Relaxed structures: Mg0.125Zn0.875O/Mg0.25Zn0.75O on Mg0.1875Zn0.8125O(0001)

Each layer is strained to the substrate's lattice, and an alloy is one quasirandom cell.

A superlattice of the two layers (Mg10O48Zn38), relaxed in r2SCAN:
96
Lattice="6.458 0 0 -3.229 5.5928 0 0 0 31.1854" pbc="T T T"
O 1.601 0.934 0.662
O 4.857 0.935 0.663
O -0.001 3.705 0.651
O 3.229 3.726 0.662
Mg 0 1.858 1.287
Zn 3.229 1.85 1.278
Zn -1.604 4.66 1.283
Zn 1.604 4.66 1.282
O -0.002 1.884 3.244
O 3.227 1.862 3.261
O -1.604 4.657 3.264
O 1.599 4.657 3.263
Zn 1.596 0.934 3.883
Zn 4.858 0.933 3.882
Mg -0.002 3.729 3.885
Zn 3.227 3.738 3.873
O -0.004 3.724 5.845
O 1.605 0.928 5.865
O 4.846 0.928 5.864
O 3.226 3.724 5.858
Zn -0.004 1.87 6.506
Zn 3.226 1.858 6.481
Zn -1.614 4.652 6.489
Zn 1.607 4.652 6.489
O -0.004 1.859 8.486
O 3.225 1.851 8.463
O -1.618 4.647 8.469
O 1.61 4.647 8.469
Zn 1.615 0.917 9.098
Zn 4.834 0.917 9.097
Zn -0.005 3.728 9.115
Zn 3.225 3.713 9.096
O 1.598 0.937 11.078
O 4.852 0.937 11.077
O -0.005 3.716 11.096
O 3.225 3.725 11.075
Mg -0.004 1.859 11.7
Zn 3.225 1.851 11.696
Zn -1.618 4.668 11.701
Zn 1.609 4.668 11.7
O -0.004 1.899 13.666
O 3.226 1.873 13.676
O -1.608 4.667 13.683
O 1.602 4.668 13.681
Zn 1.599 0.944 14.297
Zn 4.852 0.943 14.299
Mg -0.003 3.748 14.302
Zn 3.225 3.746 14.294
O 1.6 0.941 16.274
O 4.852 0.94 16.277
O -0.001 3.712 16.266
O 3.225 3.73 16.278
Mg -0.002 1.862 16.894
Zn 3.226 1.855 16.898
Zn -1.607 4.666 16.888
Zn 1.602 4.666 16.9
O -0.001 1.889 18.849
O 3.227 1.867 18.881
O -1.604 4.664 18.868
O 1.599 4.662 18.882
Zn 1.592 0.936 19.493
Zn 4.864 0.941 19.495
Mg -0.007 3.731 19.488
Zn 3.233 3.747 19.485
O 0.022 3.741 21.445
O 1.624 0.941 21.47
O 4.839 0.929 21.472
O 3.222 3.724 21.466
Zn -0.005 1.874 22.081
Mg 3.239 1.87 22.061
Zn -1.611 4.652 22.07
Mg 1.628 4.667 22.072
O 3.236 1.86 24.023
O 1.626 4.657 24.032
O 0.006 1.865 24.065
O -1.605 4.653 24.053
Zn 1.632 0.927 24.673
Zn 4.84 0.923 24.678
Zn 0.017 3.737 24.687
Zn 3.233 3.717 24.678
O 1.609 0.937 26.651
O 4.86 0.938 26.652
O 0.008 3.715 26.667
O 3.235 3.725 26.652
Mg 0.006 1.858 27.27
Zn 3.234 1.851 27.272
Zn -1.605 4.667 27.27
Zn 1.62 4.668 27.274
O 0.003 1.893 29.235
O 3.231 1.868 29.249
O -1.6 4.662 29.251
O 1.608 4.663 29.253
Zn 1.605 0.937 29.87
Zn 4.858 0.939 29.87
Mg 0.004 3.742 29.873
Zn 3.233 3.742 29.865

A superlattice of the two layers (Mg10O48Zn38), relaxed in r2SCAN:
96
Lattice="6.458 0 0 -3.229 5.5928 0 0 0 31.1854" pbc="T T T"
O 3.221 1.852 0.631
O 1.591 4.641 0.635
O -0.012 1.865 0.661
O -1.614 4.641 0.66
Zn 1.601 0.919 1.271
Zn 4.835 0.91 1.275
Mg -0.008 3.717 1.275
Zn 3.211 3.722 1.273
O -0.016 3.707 3.235
O 1.595 0.908 3.253
O 4.827 0.906 3.254
O 3.21 3.704 3.252
Zn -0.019 1.848 3.881
Zn 3.21 1.839 3.877
Zn -1.629 4.634 3.879
Zn 1.593 4.633 3.885
O -0.019 1.84 5.862
O 3.21 1.839 5.856
O -1.635 4.634 5.857
O 1.593 4.634 5.861
Zn 1.599 0.904 6.486
Zn 4.82 0.905 6.486
Zn -0.022 3.708 6.493
Zn 3.209 3.702 6.487
O 1.586 0.926 8.465
O 4.837 0.927 8.465
O -0.02 3.704 8.473
O 3.209 3.717 8.466
Mg -0.017 1.85 9.084
Zn 3.211 1.844 9.085
Zn -1.63 4.656 9.089
Zn 1.59 4.657 9.087
O -0.012 1.898 11.048
O 3.217 1.877 11.068
O -1.616 4.67 11.074
O 1.587 4.671 11.071
Zn 1.588 0.949 11.687
Zn 4.847 0.949 11.688
Mg -0.012 3.743 11.701
Zn 3.214 3.753 11.684
O 1.604 0.963 13.67
O 4.836 0.96 13.672
O -0.008 3.758 13.666
O 3.217 3.757 13.671
Zn -0.009 1.894 14.305
Zn 3.22 1.893 14.304
Zn -1.626 4.692 14.299
Zn 1.607 4.692 14.313
O 0 1.897 16.281
O 3.23 1.883 16.287
O -1.603 4.676 16.277
O 1.603 4.675 16.291
Zn 1.601 0.946 16.903
Zn 4.859 0.951 16.907
Mg -0.005 3.745 16.894
Zn 3.235 3.761 16.901
O 1.638 0.95 18.883
O 4.852 0.939 18.886
O 3.236 3.735 18.88
O 0.034 3.752 18.854
Zn 0.009 1.886 19.492
Mg 3.253 1.879 19.476
Zn -1.597 4.662 19.482
Mg 1.64 4.676 19.486
O 3.255 1.863 21.438
O 1.643 4.657 21.447
O 0.021 1.867 21.478
O -1.589 4.656 21.466
Zn 1.649 0.931 22.083
Zn 4.856 0.923 22.091
Zn 0.033 3.739 22.101
Zn 3.251 3.719 22.094
O 1.628 0.937 24.06
O 4.873 0.932 24.066
O 0.025 3.714 24.078
O 3.25 3.723 24.068
Zn 3.251 1.849 24.689
Mg 0.021 1.855 24.671
Zn -1.588 4.666 24.677
Zn 1.635 4.665 24.693
O 0.011 1.885 26.629
O 3.241 1.866 26.668
O -1.59 4.661 26.657
O 1.614 4.658 26.673
Zn 1.605 0.934 27.276
Zn 4.875 0.939 27.28
Mg 0.005 3.726 27.278
Zn 3.247 3.744 27.276
O 0.024 3.74 29.238
O 1.63 0.941 29.252
O 4.843 0.93 29.256
O 3.228 3.725 29.255
Zn 0 1.868 29.866
Mg 3.243 1.87 29.854
Zn -1.611 4.658 29.864
Mg 1.634 4.669 29.861
